Relaxed structures from a DFT study of interstitial F at the 1/2⟨111⟩ screw dislocation in Mo (Im-3m)

They can include metastable forms and reference structures, such as a clean host or a free molecule. Learned potentials proposed many of the starting structures, and made any amorphous part.

The defect in the dipole's cell (FMo693), relaxed in PBEsol with the first 495 atoms held:
694
Lattice="26.8772 -24.396 1.3538 26.8772 24.396 -1.3538 0 0 8.1315" pbc="T T T"
Mo 27.551 21.079 -1.038
Mo 37.763 12.198 -0.619
Mo 14.741 12.197 -0.55
Mo 18.612 9.994 -0.378
Mo 33.944 9.976 -0.445
Mo 18.611 14.401 -0.379
Mo 33.944 14.419 -0.445
Mo 18.619 5.584 -0.28
Mo 22.465 7.778 -0.258
Mo 30.125 7.75 -0.296
Mo 26.304 9.98 -0.275
Mo 22.466 12.197 -0.3
Mo 30.128 12.197 -0.337
Mo 26.304 14.414 -0.275
Mo 22.464 16.616 -0.258
Mo 30.125 16.645 -0.294
Mo 26.291 5.543 -0.197
Mo 26.291 18.851 -0.195
Mo 30.104 21.093 -0.162
Mo 18.591 1.157 -0.052
Mo 9.552 3.385 -0.087
Mo 22.445 3.35 -0.132
Mo 26.25 1.105 -0.048
Mo 26.25 23.29 -0.046
Mo 9.573 7.785 0.066
Mo 18.54 -3.298 0.217
Mo 14.756 -1.093 0.219
Mo 13.46 5.582 0.335
Mo 13.452 9.99 0.295
Mo 36.489 9.981 0.348
Mo 36.489 14.414 0.348
Mo 4.481 -1.073 0.375
Mo 50.574 -1.123 0.409
Mo 14.707 -5.544 0.492
Mo 8.275 1.167 0.533
Mo 17.328 7.789 0.514
Mo 17.321 12.197 0.467
Mo 32.672 12.197 0.495
Mo 32.671 16.646 0.538
Mo 4.43 3.369 0.609
Mo 21.183 9.991 0.593
Mo 28.854 9.975 0.601
Mo 25.027 12.197 0.622
Mo 21.183 14.403 0.593
Mo 28.854 14.42 0.602
Mo 10.887 -7.77 0.749
Mo 13.476 1.164 0.683
Mo 17.332 3.379 0.684
Mo 28.844 5.531 0.683
Mo 21.181 5.573 0.682
Mo 25.023 7.767 0.661
Mo 25.022 16.627 0.661
Mo 28.843 18.864 0.685
Mo 10.882 -3.336 0.824
Mo 24.998 3.333 0.777
Mo 8.274 5.585 0.841
Mo 24.997 21.062 0.779
Mo 24.946 -1.106 0.948
Mo 21.143 1.14 0.86
Mo 7.066 -5.528 0.996
Mo 17.288 -1.068 1.019
Mo 24.905 -18.852 1.096
Mo 24.905 -5.544 1.097
Mo 21.092 -3.304 1.065
Mo 12.16 3.405 1.129
Mo 12.16 7.783 1.13
Mo 39.037 9.986 1.128
Mo 32.578 -18.811 1.182
Mo 21.071 -16.646 1.194
Mo 28.732 -16.617 1.158
Mo 24.893 -14.415 1.175
Mo 21.069 -12.198 1.237
Mo 28.731 -12.198 1.2
Mo 24.893 -9.98 1.175
Mo 21.071 -7.75 1.196
Mo 28.732 -7.779 1.159
Mo 7.031 -1.067 1.238
Mo 17.253 -14.42 1.345
Mo 32.585 -14.402 1.279
Mo 17.252 -9.977 1.346
Mo 32.585 -9.994 1.279
Mo 17.254 -5.528 1.26
Mo 16.033 9.992 1.327
Mo 35.216 12.198 1.302
Mo 35.217 16.638 1.335
Mo 36.455 -12.198 1.45
Mo 13.438 -3.337 1.432
Mo 3.176 1.141 1.397
Mo 16.046 5.584 1.418
Mo 31.4 9.973 1.448
Mo 31.4 14.422 1.449
Mo 13.434 -12.198 1.52
Mo 13.433 -7.771 1.506
Mo 19.9 7.787 1.502
Mo 23.747 9.985 1.53
Mo 19.897 12.197 1.456
Mo 27.58 12.197 1.513
Mo 23.747 14.409 1.53
Mo 31.394 18.871 1.538
Mo 10.846 1.166 1.581
Mo 6.988 3.379 1.576
Mo 19.891 3.368 1.649
Mo 23.737 5.558 1.61
Mo 27.576 7.757 1.552
Mo 27.576 16.637 1.553
Mo 23.736 18.836 1.611
Mo 16.045 1.166 1.726
Mo 27.551 3.316 1.671
Mo 27.551 21.079 1.672
Mo 27.5 -23.273 1.845
Mo 9.613 -5.544 1.763
Mo 27.5 -1.123 1.845
Mo 23.697 1.122 1.766
Mo 23.645 -21.079 1.938
Mo 23.645 -3.317 1.94
Mo 19.838 -1.074 1.882
Mo 10.861 5.582 1.923
Mo 41.585 9.981 1.909
Mo 27.46 -18.837 2
Mo 27.46 -5.559 2.001
Mo 5.78 -3.297 2.04
Mo 9.564 -1.092 2.039
Mo 23.621 -16.638 2.058
Mo 31.297 -16.608 2.109
Mo 27.449 -14.409 2.081
Mo 23.616 -12.198 2.098
Mo 27.449 -9.986 2.081
Mo 23.62 -7.758 2.059
Mo 19.802 -5.525 2.075
Mo 15.989 -3.308 2.129
Mo 37.763 12.198 2.091
Mo 19.796 -14.423 2.162
Mo 31.3 -12.198 2.155
Mo 19.796 -9.974 2.163
Mo 1.927 -1.089 2.201
Mo 14.747 7.785 2.193
Mo 14.741 12.197 2.161
Mo 35.164 -14.403 2.285
Mo 15.981 -12.198 2.309
Mo 15.98 -7.759 2.277
Mo 51.823 1.105 2.303
Mo 5.729 1.157 2.31
Mo 14.768 3.384 2.347
Mo 18.612 9.994 2.332
Mo 33.944 9.976 2.265
Mo 18.611 14.401 2.332
Mo 33.944 14.419 2.266
Mo 18.619 5.584 2.431
Mo 30.125 7.75 2.415
Mo 26.304 9.98 2.436
Mo 22.466 12.197 2.411
Mo 30.128 12.197 2.373
Mo 26.304 14.414 2.436
Mo 30.125 16.645 2.417
Mo 39.037 -12.198 2.483
Mo 12.16 -9.986 2.483
Mo 12.16 -5.555 2.483
Mo 12.159 -1.109 2.486
Mo 26.291 5.543 2.514
Mo 22.465 7.778 2.452
Mo 22.464 16.616 2.452
Mo 26.291 18.851 2.515
Mo 30.104 21.093 2.549
Mo 9.552 3.385 2.624
Mo 22.445 3.35 2.579
Mo 26.25 1.105 2.663
Mo 18.591 1.157 2.659
Mo 26.25 23.29 2.665
Mo 26.199 -21.062 2.832
Mo 8.331 -3.307 2.838
Mo 26.198 -3.333 2.834
Mo 22.392 -1.089 2.766
Mo 9.573 7.785 2.777
Mo 22.353 -18.865 2.926
Mo 30.016 -18.822 2.929
Mo 26.174 -16.628 2.949
Mo 26.174 -7.768 2.95
Mo 22.352 -5.531 2.928
Mo 18.54 -3.298 2.928
Mo 14.756 -1.093 2.93
Mo 22.342 -14.42 3.009
Mo 30.013 -14.404 3.018
Mo 26.17 -12.198 2.989
Mo 22.342 -9.975 3.01
Mo 30.013 -9.992 3.018
Mo 13.46 5.582 3.046
Mo 13.452 9.99 3.005
Mo 33.869 -16.606 3.099
Mo 18.525 -12.198 3.116
Mo 33.875 -12.198 3.144
Mo 18.525 -7.75 3.074
Mo 4.481 -1.073 3.086
Mo 50.574 -1.123 3.12
Mo 36.489 9.981 3.058
Mo 36.489 14.414 3.059
Mo 14.707 -5.544 3.203
Mo 8.275 1.167 3.243
Mo 17.328 7.789 3.224
Mo 17.321 12.197 3.178
Mo 32.672 12.197 3.205
Mo 32.671 16.646 3.249
Mo 37.745 -14.406 3.317
Mo 14.708 -9.982 3.263
Mo 4.43 3.369 3.32
Mo 21.183 9.991 3.303
Mo 28.854 9.975 3.312
Mo 25.027 12.197 3.332
Mo 21.183 14.403 3.303
Mo 28.854 14.42 3.313
Mo 13.476 1.164 3.394
Mo 17.332 3.379 3.394
Mo 28.844 5.531 3.393
Mo 21.181 5.573 3.393
Mo 25.023 7.767 3.371
Mo 25.022 16.627 3.372
Mo 28.844 18.864 3.396
Mo 10.887 -7.77 3.459
Mo 10.882 -3.336 3.535
Mo 24.998 3.333 3.488
Mo 24.997 21.062 3.489
Mo 21.143 1.14 3.571
Mo 8.274 5.585 3.552
Mo 28.753 -21.045 3.743
Mo 7.066 -5.528 3.707
Mo 17.288 -1.068 3.73
Mo 24.946 -1.106 3.658
Mo 24.905 -18.852 3.806
Mo 24.905 -5.544 3.808
Mo 21.092 -3.304 3.775
Mo 12.16 3.405 3.839
Mo 12.16 7.783 3.84
Mo 39.037 9.986 3.839
Mo 32.578 -18.811 3.893
Mo 21.071 -16.646 3.905
Mo 28.732 -16.617 3.869
Mo 24.893 -14.415 3.885
Mo 21.069 -12.198 3.948
Mo 28.731 -12.198 3.911
Mo 24.893 -9.98 3.886
Mo 21.071 -7.75 3.906
Mo 28.732 -7.779 3.869
Mo 7.031 -1.067 3.949
Mo 32.585 -14.402 3.989
Mo 32.585 -9.994 3.989
Mo 17.254 -5.528 3.97
Mo 16.033 9.992 4.037
Mo 35.216 12.198 4.013
Mo 35.217 16.638 4.045
Mo 17.253 -14.42 4.055
Mo 17.253 -9.977 4.056
Mo 13.438 -3.337 4.143
Mo 3.176 1.141 4.108
Mo 16.046 5.584 4.129
Mo 13.434 -12.198 4.23
Mo 36.455 -12.198 4.161
Mo 13.433 -7.771 4.217
Mo 19.9 7.787 4.213
Mo 23.747 9.985 4.24
Mo 31.4 9.973 4.158
Mo 19.897 12.197 4.166
Mo 27.58 12.197 4.223
Mo 23.747 14.409 4.24
Mo 31.4 14.422 4.159
Mo 31.394 18.871 4.248
Mo 10.846 1.166 4.292
Mo 6.988 3.379 4.286
Mo 23.737 5.558 4.321
Mo 27.576 7.757 4.262
Mo 27.576 16.637 4.264
Mo 23.736 18.836 4.321
Mo 16.045 1.166 4.437
Mo 27.551 3.316 4.381
Mo 19.891 3.368 4.359
Mo 27.551 21.079 4.383
Mo 9.613 -5.544 4.473
Mo 23.697 1.122 4.476
Mo 27.5 -23.273 4.556
Mo 23.645 -21.079 4.649
Mo 19.838 -1.074 4.593
Mo 27.5 -1.123 4.556
Mo 10.861 5.582 4.634
Mo 41.585 9.981 4.619
Mo 27.46 -18.837 4.71
Mo 27.46 -5.559 4.711
Mo 23.645 -3.317 4.651
Mo 9.564 -1.092 4.749
Mo 23.621 -16.638 4.768
Mo 31.297 -16.608 4.82
Mo 27.449 -14.409 4.792
Mo 23.616 -12.198 4.809
Mo 27.449 -9.986 4.792
Mo 23.62 -7.758 4.77
Mo 19.802 -5.525 4.785
Mo 5.78 -3.298 4.751
Mo 15.989 -3.308 4.839
Mo 37.763 12.198 4.802
Mo 19.796 -14.423 4.873
Mo 31.3 -12.198 4.865
Mo 19.796 -9.974 4.874
Mo 1.927 -1.089 4.911
Mo 14.747 7.785 4.903
Mo 14.741 12.197 4.871
Mo 35.164 -14.403 4.996
Mo 15.981 -12.198 5.019
Mo 15.98 -7.759 4.987
Mo 51.823 1.105 5.013
Mo 5.729 1.157 5.021
Mo 18.612 9.994 5.043
Mo 33.944 9.976 4.976
Mo 18.611 14.401 5.042
Mo 33.944 14.419 4.976
Mo 14.768 3.384 5.058
Mo 18.619 5.584 5.141
Mo 30.125 7.75 5.125
Mo 26.304 9.98 5.146
Mo 22.466 12.197 5.121
Mo 30.128 12.197 5.084
Mo 26.304 14.414 5.146
Mo 30.125 16.645 5.127
Mo 39.037 -12.198 5.193
Mo 12.16 -9.986 5.193
Mo 12.16 -5.555 5.193
Mo 12.159 -1.109 5.196
Mo 26.291 5.543 5.224
Mo 22.465 7.778 5.163
Mo 22.464 16.616 5.163
Mo 26.291 18.851 5.226
Mo 9.552 3.385 5.334
Mo 22.445 3.35 5.289
Mo 30.104 21.093 5.259
Mo 26.25 1.105 5.373
Mo 18.591 1.157 5.369
Mo 26.25 23.29 5.375
Mo 26.199 -21.062 5.543
Mo 8.331 -3.307 5.549
Mo 26.198 -3.333 5.544
Mo 22.392 -1.089 5.476
Mo 9.573 7.785 5.487
Mo 22.353 -18.865 5.636
Mo 30.016 -18.822 5.64
Mo 22.352 -5.531 5.639
Mo 18.54 -3.298 5.638
Mo 14.756 -1.093 5.64
Mo 26.174 -16.628 5.66
Mo 22.342 -14.42 5.719
Mo 30.013 -14.404 5.729
Mo 26.17 -12.198 5.7
Mo 22.342 -9.975 5.72
Mo 30.013 -9.992 5.729
Mo 26.174 -7.768 5.661
Mo 13.452 9.99 5.716
Mo 33.869 -16.606 5.809
Mo 18.525 -12.198 5.827
Mo 18.525 -7.75 5.785
Mo 4.481 -1.073 5.796
Mo 50.574 -1.123 5.83
Mo 13.46 5.582 5.756
Mo 36.489 9.981 5.769
Mo 36.489 14.414 5.769
Mo 33.875 -12.198 5.854
Mo 14.707 -5.544 5.913
Mo 17.328 7.789 5.935
Mo 17.321 12.197 5.888
Mo 32.672 12.197 5.916
Mo 37.745 -14.406 6.027
Mo 14.708 -9.982 5.973
Mo 8.275 1.167 5.954
Mo 4.43 3.369 6.03
Mo 21.183 9.991 6.014
Mo 28.854 9.975 6.022
Mo 25.027 12.197 6.043
Mo 21.183 14.403 6.014
Mo 28.854 14.42 6.024
Mo 32.671 16.646 5.96
Mo 13.476 1.164 6.105
Mo 17.332 3.379 6.105
Mo 28.844 5.531 6.104
Mo 21.181 5.573 6.103
Mo 25.023 7.767 6.082
Mo 25.022 16.627 6.083
Mo 28.844 18.864 6.107
Mo 10.887 -7.77 6.17
Mo 10.882 -3.336 6.245
Mo 24.998 3.333 6.198
Mo 24.997 21.062 6.2
Mo 21.143 1.14 6.281
Mo 8.274 5.585 6.262
Mo 7.066 -5.528 6.417
Mo 17.288 -1.068 6.44
Mo 24.946 -1.106 6.369
Mo 28.753 -21.045 6.454
Mo 24.905 -18.852 6.517
Mo 24.905 -5.544 6.518
Mo 21.092 -3.304 6.486
Mo 39.037 9.986 6.549
Mo 32.578 -18.811 6.603
Mo 21.071 -16.646 6.615
Mo 28.732 -16.617 6.579
Mo 24.893 -14.415 6.596
Mo 28.731 -12.198 6.621
Mo 24.893 -9.98 6.596
Mo 21.071 -7.75 6.617
Mo 28.732 -7.779 6.58
Mo 12.16 3.405 6.55
Mo 12.16 7.783 6.551
Mo 32.585 -14.402 6.7
Mo 21.069 -12.198 6.658
Mo 32.585 -9.994 6.7
Mo 17.254 -5.528 6.681
Mo 7.031 -1.067 6.659
Mo 16.033 9.992 6.748
Mo 35.216 12.198 6.724
Mo 17.253 -14.42 6.766
Mo 17.253 -9.977 6.767
Mo 3.176 1.141 6.819
Mo 16.046 5.584 6.839
Mo 35.217 16.638 6.756
Mo 13.434 -12.198 6.941
Mo 36.455 -12.198 6.871
Mo 13.433 -7.771 6.927
Mo 13.438 -3.337 6.854
Mo 19.9 7.787 6.924
Mo 31.4 9.973 6.869
Mo 19.897 12.197 6.877
Mo 27.58 12.197 6.934
Mo 31.4 14.422 6.87
Mo 10.846 1.166 7.003
Mo 6.988 3.379 6.997
Mo 23.737 5.558 7.032
Mo 27.576 7.757 6.973
Mo 23.747 9.985 6.951
Mo 23.747 14.409 6.951
Mo 27.576 16.637 6.974
Mo 23.736 18.836 7.032
Mo 31.394 18.871 6.959
Mo 16.045 1.166 7.148
Mo 27.551 3.316 7.092
Mo 19.891 3.368 7.07
Mo 9.613 -5.544 7.184
Mo 23.697 1.122 7.187
Mo 27.5 -23.273 7.266
Mo 19.838 -1.074 7.304
Mo 27.5 -1.123 7.266
Mo 10.861 5.582 7.345
Mo 41.585 9.981 7.329
Mo 23.645 -21.079 7.359
Mo 27.46 -18.837 7.421
Mo 27.46 -5.559 7.421
Mo 23.645 -3.317 7.361
Mo 23.621 -16.638 7.479
Mo 31.297 -16.608 7.53
Mo 27.449 -14.409 7.502
Mo 23.616 -12.198 7.519
Mo 27.449 -9.986 7.502
Mo 23.62 -7.758 7.48
Mo 19.802 -5.525 7.496
Mo 5.78 -3.297 7.462
Mo 15.989 -3.308 7.55
Mo 9.564 -1.092 7.46
Mo 19.796 -14.423 7.583
Mo 31.3 -12.198 7.575
Mo 19.796 -9.974 7.584
Mo 1.927 -1.089 7.622
Mo 14.747 7.785 7.614
Mo 35.164 -14.403 7.705
Mo 15.981 -12.198 7.729
Mo 15.98 -7.759 7.698
Mo 51.823 1.105 7.724
Mo 5.729 1.157 7.732
Mo 14.768 3.384 7.769
Mo 39.037 -12.198 7.903
Mo 12.16 -9.986 7.904
Mo 12.16 -5.555 7.904
Mo 12.159 -1.109 7.907
Mo 22.392 -1.089 8.187
Mo 26.199 -21.062 8.253
Mo 22.353 -18.865 8.346
Mo 22.352 -5.531 8.349
Mo 8.33 -3.307 8.26
Mo 26.198 -3.333 8.254
Mo 30.016 -18.822 8.35
Mo 26.174 -16.628 8.37
Mo 22.342 -14.42 8.429
Mo 30.013 -14.404 8.439
Mo 26.17 -12.198 8.41
Mo 22.342 -9.975 8.43
Mo 30.013 -9.992 8.439
Mo 26.174 -7.768 8.371
Mo 33.869 -16.606 8.519
Mo 18.525 -12.198 8.537
Mo 18.525 -7.75 8.495
Mo 33.875 -12.198 8.564
Mo 37.745 -14.406 8.737
Mo 14.708 -9.982 8.684
Mo 28.753 -21.045 9.164
Mo 30.103 3.306 -0.175
Mo 44.136 5.536 -0.08
Mo 40.327 3.367 0.114
Mo 37.704 -1.265 0.15
Mo 40.311 7.772 0.156
Mo 46.771 -3.369 0.315
Mo 36.486 5.553 0.396
Mo 42.984 -1.151 0.473
Mo 32.67 7.753 0.531
Mo 37.743 -9.996 0.602
Mo 37.732 -5.604 0.552
Mo 36.464 1.072 0.601
Mo 46.725 1.08 0.551
Mo 32.654 3.304 0.658
Mo 46.683 5.528 0.728
Mo 21.183 18.821 0.692
Mo 41.63 -7.794 0.847
Mo 28.803 1.089 0.837
Mo 42.872 3.322 0.808
Mo 32.599 -1.153 0.903
Mo 42.859 7.761 0.929
Mo 28.751 -3.35 1.024
Mo 45.502 -5.589 1.095
Mo 41.678 -3.412 1.074
Mo 39.028 1.133 1.136
Mo 39.035 5.56 1.129
Mo 32.571 -5.588 1.155
Mo 36.422 -3.389 1.187
Mo 49.322 -3.351 1.23
Mo 45.495 -1.151 1.347
Mo 35.215 7.762 1.326
Mo 16.035 14.4 1.331
Mo 36.444 -7.796 1.407
Mo 49.271 1.09 1.419
Mo 35.21 3.314 1.441
Mo 31.392 5.528 1.526
Mo 19.904 16.605 1.509
Mo 45.421 3.306 1.597
Mo 40.33 -9.994 1.651
Mo 40.348 -5.601 1.712
Mo 31.353 1.081 1.7
Mo 41.633 1.125 1.658
Mo 35.118 -1.154 1.802
Mo 44.21 -7.794 1.88
Mo 31.302 -3.371 1.935
Mo 41.591 5.554 1.867
Mo 31.293 -7.79 2.101
Mo 44.227 -3.385 2.09
Mo 37.764 7.774 2.102
Mo 35.14 -5.596 2.16
Mo 48.023 -1.141 2.233
Mo 37.756 3.341 2.154
Mo 35.161 -9.995 2.279
Mo 40.4 -1.121 2.266
Mo 33.937 5.534 2.335
Mo 44.174 1.078 2.425
Mo 47.972 3.307 2.431
Mo 39.037 -7.793 2.482
Mo 39.037 -3.405 2.483
Mo 33.899 1.079 2.538
Mo 30.102 3.307 2.534
Mo 44.137 5.534 2.631
Mo 30.052 -1.14 2.732
Mo 37.672 -1.118 2.688
Mo 42.934 -5.597 2.802
Mo 40.318 3.341 2.811
Mo 30.013 -5.574 2.918
Mo 33.847 -3.384 2.873
Mo 40.31 7.774 2.864
Mo 46.771 -3.372 3.029
Mo 18.527 -16.643 3.079
Mo 33.863 -7.793 3.083
Mo 36.483 5.555 3.099
Mo 42.956 -1.156 3.159
Mo 32.67 7.753 3.24
Mo 37.744 -9.994 3.312
Mo 37.726 -5.601 3.252
Mo 36.441 1.126 3.305
Mo 46.721 1.08 3.264
Mo 32.652 3.306 3.368
Mo 46.682 5.528 3.439
Mo 21.184 18.82 3.403
Mo 28.803 1.089 3.547
Mo 42.863 3.313 3.525
Mo 41.63 -7.797 3.556
Mo 32.579 -1.151 3.617
Mo 42.859 7.762 3.641
Mo 28.751 -3.35 3.734
Mo 45.502 -5.59 3.808
Mo 41.653 -3.391 3.774
Mo 39.048 1.132 3.826
Mo 39.037 5.56 3.838
Mo 32.571 -5.588 3.868
Mo 36.396 -3.411 3.887
Mo 49.322 -3.351 3.941
Mo 35.215 7.762 4.038
Mo 16.037 14.4 4.042
Mo 36.443 -7.793 4.117
Mo 45.475 -1.153 4.061
Mo 49.271 1.089 4.129
Mo 35.201 3.322 4.158
Mo 31.391 5.529 4.237
Mo 19.903 16.606 4.22
Mo 45.419 3.304 4.307
Mo 40.331 -9.996 4.362
Mo 40.343 -5.606 4.412
Mo 31.35 1.081 4.413
Mo 41.609 1.07 4.363
Mo 35.09 -1.149 4.489
Mo 44.211 -7.794 4.591
Mo 31.302 -3.369 4.649
Mo 41.587 5.552 4.571
Mo 31.294 -7.79 4.811
Mo 44.209 -3.381 4.796
Mo 40.366 -1.277 4.799
Mo 37.763 7.773 4.811
Mo 35.138 -5.598 4.872
Mo 48.022 -1.14 4.942
Mo 37.747 3.367 4.851
Mo 35.16 -9.997 4.989
Mo 33.938 5.535 5.045
Mo 44.165 1.075 5.129
Mo 47.971 3.306 5.14
Mo 39.036 -7.798 5.192
Mo 39.013 -3.506 5.175
Mo 37.493 -1.109 5.193
Mo 30.101 3.307 5.246
Mo 33.891 1.087 5.252
Mo 44.135 5.532 5.34
Mo 30.048 -1.139 5.446
Mo 42.93 -5.587 5.509
Mo 40.309 3.346 5.523
Mo 30.013 -5.576 5.629
Mo 33.856 -3.384 5.591
Mo 40.312 7.775 5.575
Mo 46.77 -3.371 5.738
Mo 18.527 -16.644 5.789
Mo 33.864 -7.792 5.796
Mo 36.487 5.553 5.817
Mo 42.914 -1.159 5.873
Mo 37.743 -9.995 6.023
Mo 37.724 -5.615 5.974
Mo 36.411 1.134 6.023
Mo 46.717 1.078 5.972
Mo 32.67 7.752 5.952
Mo 32.647 3.309 6.081
Mo 46.683 5.528 6.149
Mo 21.183 18.819 6.113
Mo 42.874 3.323 6.224
Mo 41.631 -7.794 6.265
Mo 32.601 -1.153 6.333
Mo 28.803 1.09 6.258
Mo 28.751 -3.351 6.445
Mo 42.86 7.763 6.35
Mo 45.502 -5.59 6.515
Mo 41.642 -3.385 6.498
F 39.041 -0.819 6.542
Mo 39.037 1.272 6.548
Mo 39.036 5.568 6.549
Mo 32.572 -5.589 6.579
Mo 36.432 -3.385 6.595
Mo 49.321 -3.351 6.651
Mo 35.214 7.763 6.748
Mo 36.443 -7.793 6.83
Mo 45.473 -1.153 6.762
Mo 49.271 1.09 6.839
Mo 16.036 14.399 6.753
Mo 35.199 3.323 6.873
Mo 31.391 5.528 6.947
Mo 19.903 16.605 6.931
Mo 45.427 3.308 7.015
Mo 40.331 -9.995 7.072
Mo 40.35 -5.615 7.122
Mo 31.357 1.078 7.123
Mo 41.664 1.135 7.072
Mo 35.159 -1.158 7.22
Mo 44.21 -7.793 7.299
Mo 41.586 5.553 7.281
Mo 31.303 -3.37 7.357
Mo 31.293 -7.789 7.521
Mo 44.218 -3.384 7.503
Mo 37.762 7.775 7.523
Mo 35.144 -5.586 7.584
Mo 48.026 -1.14 7.65
Mo 37.764 3.347 7.574
Mo 35.16 -9.996 7.699
Mo 44.182 1.087 7.843
Mo 33.939 5.532 7.758
Mo 39.038 -7.798 7.903
Mo 39.061 -3.502 7.923
Mo 40.583 -1.107 7.896
Mo 47.972 3.306 7.85
Mo 33.908 1.075 7.967
Mo 42.935 -5.599 8.222
Mo 30.052 -1.139 8.153
Mo 30.013 -5.576 8.339
Mo 33.864 -3.381 8.298
Mo 18.527 -16.644 8.499
Mo 33.862 -7.793 8.504
